Relaxed structures from a DFT study of the perfect 60° dislocation in ZnSe (F-43m)

They can include metastable forms and reference structures, such as a clean host or a free molecule. Learned potentials proposed many of the starting structures, and made any amorphous part.

A clean dipole's atoms and cell (144 Se and 144 Zn atoms), relaxed in r2SCAN:
288
Lattice="18.8297 -19.7071 -0.7671 22.7811 19.7071 0.7028 0 0 8.0139" pbc="T T T"
Se 24.917 -0.468 -0.051
Se 18.067 -0.437 -0.028
Se 23.061 -3.716 0.242
Zn 18.386 -2.876 0.232
Zn 25.372 -2.906 0.242
Se 20.578 -16.851 0.327
Zn 22.985 -16.014 0.32
Se 16.126 -3.728 0.318
Zn 13.291 0.255 0.253
Zn 16.115 -15.99 0.374
Se 16.259 -13.547 0.448
Se 23.152 -13.542 0.396
Zn 18.573 -12.706 0.401
Se 18.616 -10.253 0.433
Se 25.58 -10.277 0.44
Zn 20.928 -9.435 0.407
Se 20.887 -6.975 0.371
Se 27.943 -6.964 0.432
Zn 16.268 -6.164 0.411
Zn 23.2 -6.178 0.363
Se 30.329 -3.533 0.364
Zn 25.51 -12.767 0.452
Zn 27.919 -9.479 0.514
Zn 14.05 -9.438 0.484
Se 13.993 -7.018 0.48
Zn 30.264 -6.081 0.499
Se 11.745 -10.223 0.584
Se 7.08 -7.004 0.745
Zn 9.395 -6.254 0.672
Zn 11.582 -2.964 0.67
Zn 30.345 0.793 0.714
Se 9.346 -3.867 0.777
Zn 32.766 -2.904 0.77
Zn 5.021 -2.821 0.827
Zn 7.963 0.309 0.806
Se 5.449 -0.422 0.877
Se 40.28 -0.455 0.985
Zn 1.055 0.447 1.034
Zn 35.911 0.469 1.007
Se 33.442 -0.412 1.1
Se 36.561 2.854 1.14
Se 8.875 2.731 1.153
Zn 32.251 3.997 1.198
Zn 34.555 7.077 1.227
Se 11.242 -0.605 1.304
Se 32.23 6.373 1.309
Se 30.03 3.096 1.4
Zn 11.359 3.419 1.422
Se 11.37 5.967 1.389
Zn 27.633 7.069 1.427
Se 13.711 9.379 1.39
Zn 29.883 10.298 1.383
Zn 25.549 3.715 1.539
Se 25.387 6.152 1.508
Zn 13.687 6.862 1.468
Se 20.708 9.404 1.524
Se 27.585 9.484 1.452
Zn 16.038 10.204 1.479
Zn 23.013 10.244 1.512
Se 16.103 12.696 1.478
Se 23.044 12.692 1.544
Zn 18.447 13.496 1.549
Zn 25.347 13.567 1.511
Se 16.346 2.842 1.637
Se 18.46 6.132 1.552
Zn 20.768 6.949 1.553
Se 18.622 15.966 1.628
Se 25.481 16.002 1.58
Zn 20.987 16.815 1.639
Se 23.306 2.832 1.662
Zn 18.644 3.679 1.655
Se 28.544 -0.377 1.835
Zn 23.721 0.401 1.917
Se 21.46 -0.446 1.98
Zn 16.985 0.447 1.968
Se 14.807 -0.49 2.093
Zn 21.843 -2.886 2.218
Zn 19.503 -15.993 2.333
Se 19.551 -3.701 2.262
Se 26.653 -3.673 2.277
Zn 15.006 -2.916 2.343
Zn 28.98 -2.829 2.283
Se 17.145 -16.881 2.37
Se 19.686 -13.539 2.4
Zn 22.02 -12.716 2.398
Se 22.086 -10.25 2.41
Zn 24.416 -9.452 2.435
Zn 17.476 -9.417 2.438
Se 17.413 -6.972 2.425
Se 24.406 -6.974 2.375
Zn 19.709 -6.153 2.368
Zn 26.73 -6.163 2.416
Se 12.869 -13.47 2.522
Zn 15.177 -12.667 2.456
Se 29.071 -10.35 2.535
Se 15.174 -10.236 2.501
Se 31.426 -6.948 2.532
Zn 12.86 -6.321 2.525
Se 12.826 -3.924 2.511
Zn 10.58 -9.457 2.602
Se 10.549 -7.055 2.656
Zn 33.777 -6.189 2.714
Zn 5.942 -6.194 2.756
Se 5.948 -3.791 2.839
Se 33.927 -3.69 2.787
Zn 8.232 -2.989 2.783
Zn 36.332 -2.902 2.864
Se 8.306 -0.639 2.917
Se 36.828 -0.457 3.039
Se 2.142 -0.427 2.995
Zn 4.592 0.422 2.961
Zn 39.237 0.426 2.988
Zn 33.12 0.787 3.131
Se 5.269 2.848 3.086
Zn 7.724 3.585 3.14
Zn 35.605 3.827 3.149
Se 33.26 3.133 3.241
Se 7.828 6.089 3.225
Zn 31.072 7.114 3.329
Zn 28.848 3.867 3.388
Se 28.797 6.274 3.417
Zn 10.192 6.83 3.37
Se 31.038 9.515 3.378
Zn 12.549 10.234 3.377
Se 12.762 2.716 3.515
Se 14.93 6.102 3.494
Zn 17.251 6.925 3.544
Zn 24.224 6.967 3.518
Se 17.221 9.399 3.492
Se 24.151 9.409 3.513
Zn 19.544 10.215 3.528
Zn 26.431 10.28 3.463
Se 19.598 12.68 3.548
Se 26.424 12.701 3.513
Se 26.683 2.875 3.566
Zn 15.054 3.627 3.595
Se 21.94 6.126 3.564
Zn 21.923 13.522 3.556
Se 22.095 15.975 3.628
Zn 24.433 16.862 3.603
Se 11.435 -0.662 3.738
Zn 27.205 0.487 3.748
Se 19.854 2.844 3.689
Zn 22.136 3.68 3.654
Se 24.97 -0.451 3.915
Zn 13.57 0.309 4.02
Zn 20.297 0.413 3.973
Se 18.035 -0.424 4.058
Se 23.067 -3.709 4.238
Zn 25.375 -2.894 4.239
Se 20.582 -16.852 4.328
Zn 22.989 -16.016 4.325
Zn 18.386 -2.862 4.261
Zn 16.106 -15.996 4.374
Se 16.258 -13.553 4.446
Se 23.152 -13.543 4.398
Zn 18.573 -12.708 4.409
Se 18.618 -10.256 4.433
Se 25.58 -10.278 4.446
Zn 20.93 -9.435 4.411
Se 20.891 -6.975 4.37
Se 27.943 -6.963 4.438
Zn 16.259 -6.154 4.437
Zn 23.204 -6.173 4.365
Se 16.123 -3.714 4.381
Se 30.317 -3.528 4.376
Zn 11.624 -2.997 4.412
Zn 25.511 -12.77 4.451
Zn 27.918 -9.477 4.519
Zn 14.045 -9.426 4.528
Zn 30.262 -6.072 4.507
Se 11.743 -10.228 4.596
Se 13.983 -7.003 4.57
Se 7.089 -6.995 4.743
Zn 9.403 -6.237 4.666
Se 9.38 -3.847 4.734
Zn 32.744 -2.848 4.764
Zn 5.018 -2.816 4.871
Se 40.293 -0.46 4.963
Se 5.448 -0.413 5.037
Zn 7.939 0.335 5.026
Zn 1.065 0.447 4.974
Zn 35.841 0.456 5.072
Se 36.549 2.841 5.139
Se 33.307 -0.377 5.17
Se 8.864 2.745 5.164
Zn 34.548 7.071 5.241
Zn 32.238 3.962 5.315
Se 32.227 6.349 5.321
Se 30.002 3.08 5.374
Zn 11.363 3.391 5.419
Se 11.369 5.952 5.397
Zn 27.635 7.071 5.426
Se 13.711 9.374 5.399
Zn 29.886 10.306 5.39
Se 25.392 6.149 5.52
Zn 13.683 6.855 5.478
Se 20.705 9.4 5.533
Se 27.589 9.487 5.456
Zn 16.038 10.199 5.489
Zn 23.009 10.243 5.52
Se 16.106 12.69 5.487
Zn 25.345 13.568 5.531
Se 16.322 2.832 5.649
Zn 25.562 3.711 5.59
Se 18.453 6.119 5.561
Zn 20.759 6.943 5.564
Se 23.042 12.693 5.558
Zn 18.449 13.494 5.551
Se 18.625 15.963 5.626
Se 25.479 16.004 5.611
Zn 20.99 16.812 5.632
Se 23.317 2.833 5.673
Zn 18.63 3.66 5.667
Se 28.299 -0.46 5.819
Zn 23.778 0.405 5.896
Se 21.517 -0.449 5.975
Zn 16.778 0.412 6.014
Zn 21.864 -2.892 6.225
Se 14.51 -0.447 6.192
Zn 19.504 -16.002 6.338
Se 19.576 -3.708 6.265
Se 26.626 -3.703 6.286
Zn 28.956 -2.871 6.303
Zn 30.194 0.858 6.254
Se 17.144 -16.875 6.374
Se 19.685 -13.544 6.408
Zn 22.019 -12.723 6.404
Se 22.08 -10.255 6.418
Zn 24.41 -9.461 6.441
Zn 17.486 -9.428 6.442
Se 17.432 -6.986 6.426
Se 24.393 -6.984 6.383
Zn 19.723 -6.159 6.371
Zn 26.717 -6.184 6.423
Zn 14.919 -2.876 6.354
Zn 15.177 -12.697 6.459
Se 15.193 -10.27 6.503
Se 29.072 -10.346 6.54
Se 31.43 -6.945 6.535
Zn 10.594 -9.429 6.607
Zn 12.796 -6.116 6.551
Se 12.649 -3.677 6.553
Se 10.543 -7.022 6.664
Zn 33.78 -6.177 6.714
Zn 5.996 -6.14 6.761
Se 6.086 -3.723 6.84
Se 33.93 -3.678 6.774
Zn 8.391 -2.89 6.779
Zn 36.341 -2.914 6.868
Se 9.07 -0.591 6.895
Se 36.88 -0.476 7.023
Se 2.008 -0.423 7.007
Zn 39.29 0.424 6.982
Zn 4.353 0.461 6.976
Se 5.252 2.85 7.097
Zn 32.429 0.745 7.243
Zn 7.731 3.608 7.163
Zn 35.605 3.806 7.152
Se 7.825 6.102 7.234
Se 35.646 6.219 7.231
Se 33.298 3.031 7.259
Zn 31.079 7.137 7.329
Zn 28.895 3.912 7.409
Se 28.798 6.306 7.425
Zn 10.194 6.834 7.372
Se 31.05 9.537 7.382
Zn 12.55 10.238 7.382
Se 12.694 2.639 7.536
Se 14.91 6.061 7.503
Zn 24.229 6.984 7.522
Se 17.212 9.382 7.5
Se 24.166 9.426 7.518
Zn 19.534 10.207 7.535
Zn 26.449 10.302 7.468
Se 26.469 12.731 7.518
Se 26.732 2.847 7.586
Zn 15.008 3.571 7.608
Se 21.948 6.131 7.569
Zn 17.232 6.902 7.551
Se 19.585 12.673 7.557
Zn 21.908 13.514 7.564
Se 22.065 15.968 7.638
Zn 24.391 16.85 7.612
Se 19.857 2.845 7.692
Zn 22.135 3.683 7.657
Zn 27.144 0.404 7.846
Zn 20.321 0.415 7.933

A clean dipole's atoms and cell (144 Se and 144 Zn atoms), relaxed in r2SCAN:
288
Lattice="18.9107 -19.693 -0.9235 22.641 19.693 0.4045 0 0 8.0139" pbc="T T T"
Se 22.989 -3.685 -0.077
Zn 18.324 -2.857 -0.08
Zn 25.322 -2.853 -0.078
Se 16.065 -3.728 0.047
Se 30.342 -3.387 0.045
Se 20.872 -6.956 0.119
Se 27.955 -6.871 0.115
Zn 23.187 -6.135 0.078
Se 20.674 -16.805 0.216
Zn 23.006 -15.952 0.208
Se 23.195 -13.501 0.224
Zn 25.53 -12.682 0.219
Se 25.604 -10.217 0.18
Zn 20.932 -9.412 0.198
Zn 27.937 -9.353 0.197
Zn 16.259 -6.182 0.214
Zn 30.284 -5.889 0.158
Se 11.14 -0.669 0.241
Zn 16.132 -16.016 0.271
Se 16.3 -13.558 0.339
Zn 18.583 -12.705 0.266
Se 18.633 -10.248 0.265
Zn 14.053 -9.501 0.393
Se 13.998 -7.055 0.399
Zn 11.613 -3.078 0.388
Zn 32.924 -2.688 0.364
Se 11.766 -10.303 0.526
Zn 9.43 -6.415 0.628
Se 40.477 -0.44 0.562
Zn 35.952 0.403 0.578
Se 7.11 -7.054 0.745
Se 33.626 -0.359 0.671
Se 9.419 -3.988 0.772
Se 36.495 2.832 0.752
Zn 5.119 -2.833 0.899
Zn 32.115 3.813 0.918
Zn 34.409 6.95 0.863
Se 32.1 6.254 0.976
Se 5.77 -0.412 1.122
Zn 1.246 0.46 1.074
Zn 8.089 0.492 1.069
Se 8.836 2.811 1.146
Se 29.844 3.019 1.054
Zn 27.522 7.021 1.124
Zn 29.77 10.198 1.067
Zn 11.338 3.553 1.224
Se 11.297 6.049 1.202
Se 25.25 6.156 1.238
Se 13.632 9.453 1.193
Se 27.461 9.462 1.158
Zn 22.915 10.245 1.245
Zn 25.261 13.558 1.244
Zn 25.422 3.705 1.29
Se 18.342 6.131 1.313
Zn 13.626 6.967 1.256
Zn 20.662 6.953 1.301
Se 20.611 9.409 1.276
Zn 15.977 10.26 1.257
Se 16.05 12.721 1.259
Se 22.971 12.704 1.286
Zn 18.39 13.53 1.303
Se 25.464 16.017 1.342
Se 14.322 -0.514 1.439
Se 23.149 2.844 1.395
Se 16.183 2.85 1.373
Zn 18.518 3.678 1.4
Se 18.624 15.978 1.373
Zn 20.964 16.833 1.38
Zn 16.616 0.417 1.534
Se 21.275 -0.437 1.625
Se 28.15 -0.372 1.587
Zn 23.568 0.41 1.611
Se 19.485 -3.693 1.946
Zn 21.786 -2.864 1.901
Se 26.588 -3.637 1.962
Zn 14.917 -2.908 2.028
Zn 28.954 -2.715 1.978
Zn 30.271 0.709 2.002
Se 24.387 -6.936 2.092
Zn 19.701 -6.145 2.116
Zn 26.717 -6.089 2.103
Zn 19.54 -15.974 2.224
Zn 22.034 -12.678 2.228
Se 29.085 -10.252 2.213
Se 22.101 -10.222 2.202
Zn 24.421 -9.395 2.177
Se 17.412 -6.983 2.217
Se 31.434 -6.839 2.188
Se 17.243 -16.85 2.267
Se 19.729 -13.52 2.264
Zn 17.483 -9.438 2.273
Zn 33.807 -6.103 2.336
Zn 15.18 -12.731 2.352
Se 15.202 -10.282 2.387
Zn 12.851 -6.294 2.413
Se 12.729 -3.853 2.383
Se 34.008 -3.657 2.384
Zn 10.61 -9.562 2.544
Zn 36.402 -2.854 2.456
Se 10.583 -7.129 2.616
Se 37.052 -0.456 2.58
Zn 39.374 0.411 2.57
Zn 6.014 -6.225 2.764
Zn 8.406 -3.133 2.802
Zn 32.454 0.544 2.756
Zn 35.437 3.72 2.768
Se 6.106 -3.764 2.887
Se 33.175 2.973 2.906
Se 35.539 6.163 2.854
Zn 30.969 7.011 2.992
Se 8.988 -0.697 3.125
Se 2.349 -0.399 3.075
Zn 4.67 0.486 3.117
Se 5.252 2.894 3.135
Zn 7.639 3.688 3.146
Zn 28.779 3.84 3.058
Se 28.662 6.268 3.117
Se 30.925 9.449 3.057
Se 7.78 6.145 3.151
Zn 10.135 6.953 3.192
Zn 24.113 6.967 3.245
Se 24.047 9.422 3.242
Zn 26.334 10.261 3.172
Zn 12.484 10.362 3.181
Se 26.356 12.712 3.237
Zn 13.133 0.386 3.313
Se 12.609 2.79 3.251
Se 26.548 2.893 3.298
Zn 14.966 3.678 3.348
Se 14.826 6.136 3.275
Se 21.816 6.131 3.306
Zn 17.168 6.957 3.308
Se 17.137 9.416 3.266
Zn 19.462 10.236 3.28
Se 19.534 12.693 3.303
Zn 21.845 13.535 3.297
Se 19.698 2.85 3.42
Zn 22.004 3.68 3.388
Se 22.078 15.989 3.377
Zn 24.383 16.869 3.356
Se 17.797 -0.433 3.578
Se 24.733 -0.438 3.645
Zn 20.101 0.413 3.596
Zn 26.988 0.476 3.553
Se 22.989 -3.685 3.93
Zn 18.324 -2.857 3.927
Zn 25.322 -2.853 3.929
Se 20.872 -6.956 4.126
Se 27.955 -6.871 4.122
Zn 23.187 -6.135 4.085
Se 16.065 -3.728 4.054
Se 30.342 -3.387 4.052
Se 20.674 -16.805 4.223
Zn 23.006 -15.952 4.215
Se 23.195 -13.501 4.23
Zn 25.53 -12.682 4.226
Se 25.604 -10.217 4.187
Zn 20.932 -9.412 4.205
Zn 27.937 -9.353 4.204
Zn 16.259 -6.182 4.221
Zn 30.284 -5.889 4.165
Se 11.14 -0.669 4.248
Zn 16.132 -16.016 4.278
Se 16.3 -13.558 4.346
Zn 18.583 -12.705 4.273
Se 18.633 -10.248 4.272
Zn 14.053 -9.501 4.4
Se 13.998 -7.055 4.406
Zn 11.613 -3.078 4.395
Zn 32.924 -2.688 4.371
Se 11.766 -10.303 4.533
Zn 9.43 -6.415 4.635
Se 40.477 -0.44 4.569
Zn 35.952 0.404 4.585
Se 33.626 -0.359 4.678
Se 7.11 -7.054 4.752
Se 9.419 -3.988 4.779
Se 36.495 2.832 4.759
Zn 5.119 -2.833 4.906
Zn 32.115 3.813 4.925
Zn 34.409 6.95 4.87
Se 32.1 6.254 4.983
Se 5.77 -0.412 5.129
Zn 1.246 0.46 5.081
Zn 8.089 0.492 5.076
Se 29.844 3.019 5.061
Zn 27.522 7.021 5.131
Zn 29.77 10.198 5.074
Se 8.836 2.811 5.153
Zn 11.338 3.553 5.231
Se 11.297 6.049 5.209
Se 25.25 6.156 5.245
Se 13.632 9.453 5.2
Se 27.461 9.462 5.165
Zn 25.422 3.705 5.297
Se 18.342 6.131 5.32
Zn 13.626 6.967 5.263
Zn 20.662 6.953 5.308
Se 20.611 9.409 5.283
Zn 22.915 10.245 5.252
Zn 15.977 10.26 5.264
Se 16.05 12.721 5.266
Se 22.971 12.704 5.294
Zn 18.39 13.53 5.31
Zn 25.261 13.558 5.251
Se 25.464 16.017 5.349
Se 14.322 -0.514 5.446
Se 23.149 2.844 5.402
Se 16.183 2.85 5.38
Zn 18.518 3.678 5.407
Se 18.624 15.978 5.38
Zn 20.964 16.833 5.387
Zn 16.616 0.417 5.541
Se 21.275 -0.437 5.632
Se 28.15 -0.372 5.594
Zn 23.568 0.41 5.618
Zn 21.786 -2.864 5.908
Se 19.485 -3.693 5.953
Se 26.588 -3.638 5.969
Zn 14.917 -2.908 6.035
Zn 28.954 -2.715 5.985
Zn 30.271 0.708 6.008
Se 24.387 -6.936 6.099
Zn 19.701 -6.145 6.123
Zn 26.717 -6.089 6.11
Zn 19.54 -15.974 6.231
Zn 22.034 -12.678 6.235
Se 29.085 -10.252 6.22
Se 22.101 -10.222 6.209
Zn 24.421 -9.395 6.184
Se 17.412 -6.983 6.224
Se 31.434 -6.839 6.195
Se 17.243 -16.85 6.274
Se 19.729 -13.52 6.271
Zn 17.483 -9.438 6.28
Zn 33.807 -6.103 6.343
Zn 15.18 -12.731 6.359
Se 15.202 -10.282 6.394
Zn 12.851 -6.294 6.42
Se 12.729 -3.853 6.39
Se 34.008 -3.657 6.391
Zn 36.402 -2.854 6.463
Zn 10.61 -9.562 6.551
Se 10.583 -7.129 6.623
Se 37.052 -0.456 6.587
Zn 39.374 0.411 6.577
Zn 6.014 -6.224 6.771
Zn 8.406 -3.133 6.809
Zn 32.455 0.544 6.763
Zn 35.437 3.719 6.775
Se 6.106 -3.764 6.894
Se 33.175 2.973 6.913
Se 35.539 6.163 6.861
Zn 30.969 7.011 6.999
Se 8.988 -0.697 7.132
Se 2.349 -0.399 7.082
Zn 4.67 0.486 7.124
Se 5.252 2.894 7.141
Zn 28.779 3.84 7.065
Se 28.662 6.268 7.124
Se 30.925 9.449 7.064
Zn 7.639 3.688 7.153
Se 7.78 6.145 7.158
Zn 10.135 6.953 7.199
Se 24.047 9.422 7.249
Zn 26.334 10.261 7.179
Zn 12.484 10.362 7.188
Se 26.356 12.712 7.244
Zn 13.133 0.386 7.32
Se 12.609 2.79 7.258
Se 26.548 2.893 7.305
Se 14.826 6.136 7.282
Se 21.816 6.131 7.313
Zn 17.168 6.957 7.315
Zn 24.113 6.967 7.252
Se 17.137 9.416 7.273
Zn 19.462 10.236 7.287
Se 19.534 12.693 7.31
Zn 21.845 13.535 7.304
Se 19.698 2.85 7.427
Zn 14.966 3.678 7.355
Zn 22.004 3.68 7.395
Se 22.078 15.989 7.384
Zn 24.383 16.869 7.363
Se 17.797 -0.433 7.585
Zn 20.101 0.413 7.603
Zn 26.988 0.476 7.56
Se 24.733 -0.438 7.652

A clean dipole's atoms and cell (144 Se and 144 Zn atoms), relaxed in r2SCAN:
288
Lattice="17.3555 -19.6292 -2.0068 24.2874 19.6292 2.0164 0 0 8.0139" pbc="T T T"
Se 14.461 -15.13 -0.003
Se 21.401 -15.13 -0.001
Zn 16.774 -14.312 -0.002
Zn 23.715 -14.312 -0.001
Se 16.774 -11.858 -0.001
Se 23.714 -11.858 0
Zn 12.147 -11.04 -0.002
Zn 19.087 -11.04 0
Zn 26.028 -11.04 0.001
Se 12.146 -8.587 -0.001
Se 19.086 -8.587 0.001
Se 26.027 -8.587 0.002
Zn 7.519 -7.769 -0.002
Zn 14.459 -7.769 0
Zn 21.4 -7.769 0.001
Zn 28.34 -7.769 0.003
Se 7.518 -5.315 -0.001
Se 14.459 -5.315 0.001
Se 21.399 -5.315 0.002
Se 28.34 -5.315 0.004
Zn 9.832 -4.497 0
Zn 16.772 -4.497 0.002
Zn 23.713 -4.497 0.003
Zn 30.653 -4.497 0.005
Se 2.891 -2.044 -0.001
Se 9.831 -2.043 0.001
Se 16.772 -2.044 0.003
Se 23.712 -2.043 0.004
Se 30.653 -2.044 0.006
Se 37.593 -2.044 0.008
Zn 5.204 -1.226 0
Zn 12.145 -1.226 0.002
Zn 19.085 -1.226 0.003
Zn 26.026 -1.226 0.005
Zn 32.966 -1.226 0.007
Zn 39.906 -1.226 0.008
Zn 17.932 -17.583 2
Se 17.931 -15.13 2.001
Zn 13.304 -14.312 2.001
Zn 20.245 -14.312 2.002
Se 13.303 -11.858 2.002
Se 20.244 -11.858 2.003
Zn 15.617 -11.04 2.002
Zn 22.557 -11.04 2.004
Se 8.676 -8.587 2.002
Se 15.616 -8.587 2.003
Se 22.557 -8.587 2.005
Se 29.497 -8.587 2.007
Zn 10.989 -7.769 2.003
Zn 17.93 -7.769 2.004
Zn 24.87 -7.769 2.006
Zn 31.811 -7.769 2.008
Se 10.989 -5.315 2.003
Se 17.929 -5.315 2.005
Se 24.87 -5.315 2.007
Se 31.81 -5.315 2.009
Zn 6.362 -4.497 2.002
Zn 13.302 -4.497 2.004
Zn 20.242 -4.497 2.006
Zn 27.183 -4.497 2.008
Zn 34.124 -4.497 2.009
Se 6.361 -2.044 2.003
Se 13.302 -2.043 2.005
Se 20.242 -2.043 2.007
Se 27.182 -2.044 2.009
Se 34.123 -2.044 2.01
Zn 1.734 -1.226 2.003
Zn 8.674 -1.226 2.004
Zn 15.615 -1.226 2.006
Zn 22.555 -1.226 2.008
Zn 29.496 -1.226 2.009
Zn 36.436 -1.226 2.011
Se 1.733 1.228 2.004
Se 8.674 1.228 2.005
Se 15.614 1.228 2.007
Se 22.555 1.228 2.009
Se 29.495 1.228 2.01
Se 36.436 1.228 2.012
Zn 4.047 2.046 2.004
Zn 10.988 2.046 2.006
Zn 17.928 2.046 2.008
Zn 24.868 2.046 2.01
Zn 31.809 2.046 2.011
Zn 38.749 2.046 2.013
Se 10.986 4.499 2.007
Se 17.927 4.5 2.009
Se 24.867 4.5 2.011
Se 31.808 4.5 2.012
Zn 13.3 5.317 2.008
Zn 20.24 5.317 2.01
Zn 27.181 5.317 2.011
Zn 34.121 5.317 2.013
Se 13.299 7.771 2.009
Se 20.24 7.771 2.011
Se 27.18 7.771 2.012
Se 34.121 7.771 2.014
Zn 15.613 8.589 2.01
Zn 22.553 8.589 2.011
Zn 29.494 8.589 2.013
Se 15.612 11.043 2.011
Se 22.552 11.043 2.012
Se 29.493 11.043 2.014
Zn 17.925 11.86 2.012
Zn 24.866 11.86 2.013
Se 17.925 14.314 2.013
Se 24.865 14.314 2.014
Zn 20.238 15.132 2.013
Zn 27.179 15.132 2.015
Se 14.461 -15.13 4.004
Se 21.401 -15.13 4.006
Zn 16.774 -14.312 4.005
Zn 23.715 -14.312 4.006
Se 16.774 -11.858 4.006
Se 23.714 -11.858 4.007
Zn 12.147 -11.04 4.005
Zn 19.087 -11.04 4.007
Zn 26.028 -11.04 4.008
Se 12.146 -8.587 4.006
Se 19.086 -8.587 4.008
Se 26.027 -8.587 4.009
Zn 7.519 -7.769 4.005
Zn 14.459 -7.769 4.007
Zn 21.4 -7.769 4.008
Zn 28.34 -7.769 4.01
Se 7.518 -5.315 4.006
Se 14.459 -5.315 4.008
Se 21.399 -5.315 4.009
Se 28.34 -5.315 4.011
Zn 9.832 -4.497 4.007
Zn 16.772 -4.497 4.009
Zn 23.713 -4.497 4.01
Zn 30.653 -4.497 4.012
Se 2.891 -2.044 4.006
Se 9.831 -2.044 4.008
Se 16.772 -2.044 4.01
Se 23.712 -2.043 4.011
Se 30.653 -2.044 4.013
Se 37.593 -2.044 4.014
Zn 5.204 -1.226 4.007
Zn 12.145 -1.226 4.009
Zn 19.085 -1.226 4.01
Zn 26.026 -1.226 4.012
Zn 32.966 -1.226 4.014
Zn 39.906 -1.226 4.015
Se 5.203 1.228 4.008
Se 12.144 1.228 4.01
Se 19.084 1.228 4.011
Se 26.025 1.228 4.013
Se 32.965 1.228 4.015
Se 39.906 1.228 4.016
Zn 7.517 2.046 4.008
Zn 14.457 2.046 4.011
Zn 21.398 2.046 4.012
Zn 28.338 2.046 4.014
Zn 35.279 2.046 4.015
Se 7.516 4.5 4.01
Se 14.457 4.499 4.011
Se 21.397 4.5 4.013
Se 28.338 4.5 4.015
Se 35.278 4.5 4.016
Zn 9.83 5.317 4.011
Zn 16.77 5.317 4.012
Zn 23.711 5.317 4.014
Zn 30.651 5.317 4.016
Se 9.829 7.771 4.011
Se 16.769 7.771 4.013
Se 23.71 7.771 4.015
Se 30.65 7.771 4.016
Zn 12.142 8.589 4.012
Zn 19.083 8.589 4.014
Zn 26.023 8.589 4.016
Zn 32.964 8.589 4.017
Se 19.082 11.043 4.015
Se 26.023 11.043 4.017
Zn 21.396 11.86 4.016
Zn 28.336 11.861 4.017
Se 21.395 14.314 4.017
Se 28.335 14.314 4.018
Zn 23.708 15.132 4.018
Se 23.708 17.586 4.018
Zn 17.932 -17.583 6.007
Se 17.931 -15.13 6.008
Zn 13.304 -14.312 6.008
Zn 20.245 -14.312 6.009
Se 13.303 -11.858 6.008
Se 20.244 -11.858 6.01
Zn 15.617 -11.04 6.009
Zn 22.557 -11.04 6.011
Se 8.676 -8.587 6.009
Se 15.616 -8.587 6.01
Se 22.557 -8.587 6.012
Se 29.497 -8.587 6.014
Zn 10.989 -7.769 6.009
Zn 17.93 -7.769 6.011
Zn 24.87 -7.769 6.013
Zn 31.811 -7.769 6.014
Se 10.989 -5.315 6.01
Se 17.929 -5.315 6.012
Se 24.87 -5.315 6.014
Se 31.81 -5.315 6.015
Zn 6.362 -4.498 6.01
Zn 13.302 -4.497 6.011
Zn 20.243 -4.497 6.013
Zn 27.183 -4.497 6.015
Zn 34.124 -4.497 6.016
Se 6.361 -2.044 6.01
Se 13.301 -2.043 6.012
Se 20.242 -2.043 6.014
Se 27.183 -2.044 6.016
Se 34.123 -2.044 6.017
Zn 1.734 -1.226 6.01
Zn 8.674 -1.226 6.011
Zn 15.615 -1.226 6.013
Zn 22.555 -1.226 6.015
Zn 29.496 -1.226 6.016
Zn 36.436 -1.226 6.018
Se 1.733 1.228 6.011
Se 8.673 1.228 6.012
Se 15.614 1.228 6.014
Se 22.555 1.228 6.016
Se 29.495 1.228 6.017
Se 36.436 1.228 6.019
Zn 4.047 2.046 6.011
Zn 10.987 2.046 6.013
Zn 17.928 2.046 6.015
Zn 24.868 2.046 6.017
Zn 31.809 2.046 6.018
Zn 38.749 2.046 6.02
Se 10.986 4.499 6.014
Se 17.927 4.5 6.016
Se 24.867 4.5 6.018
Se 31.808 4.5 6.019
Zn 13.3 5.317 6.015
Zn 20.24 5.317 6.017
Zn 27.181 5.317 6.018
Zn 34.121 5.317 6.02
Se 13.299 7.771 6.016
Se 20.24 7.771 6.018
Se 27.18 7.771 6.019
Se 34.121 7.771 6.021
Zn 15.613 8.589 6.017
Zn 22.553 8.589 6.019
Zn 29.494 8.589 6.02
Se 15.612 11.043 6.018
Se 22.552 11.043 6.019
Se 29.493 11.043 6.021
Zn 17.925 11.86 6.019
Zn 24.866 11.86 6.02
Se 17.925 14.314 6.02
Se 24.865 14.314 6.021
Zn 20.238 15.132 6.02
Zn 27.179 15.132 6.022
Se 5.203 1.228 8.015
Se 12.144 1.228 8.016
Se 19.084 1.228 8.018
Se 26.025 1.228 8.02
Se 32.965 1.228 8.022
Se 39.906 1.228 8.023
Zn 7.517 2.046 8.016
Zn 14.457 2.046 8.017
Zn 21.398 2.046 8.019
Zn 28.338 2.046 8.021
Zn 35.279 2.046 8.022
Se 7.516 4.499 8.017
Se 14.457 4.499 8.018
Se 21.397 4.5 8.02
Se 28.338 4.5 8.022
Se 35.278 4.5 8.023
Zn 9.829 5.317 8.017
Zn 16.77 5.317 8.019
Zn 23.711 5.317 8.021
Zn 30.651 5.317 8.023
Se 9.829 7.771 8.018
Se 16.769 7.771 8.02
Se 23.71 7.771 8.022
Se 30.65 7.771 8.023
Zn 12.142 8.589 8.019
Zn 19.083 8.589 8.021
Zn 26.023 8.589 8.023
Zn 32.964 8.589 8.024
Se 19.082 11.043 8.022
Se 26.023 11.043 8.024
Zn 21.396 11.86 8.023
Zn 28.336 11.861 8.024
Se 21.395 14.314 8.024
Se 28.335 14.314 8.025
Zn 23.708 15.132 8.024
Se 23.708 17.586 8.025
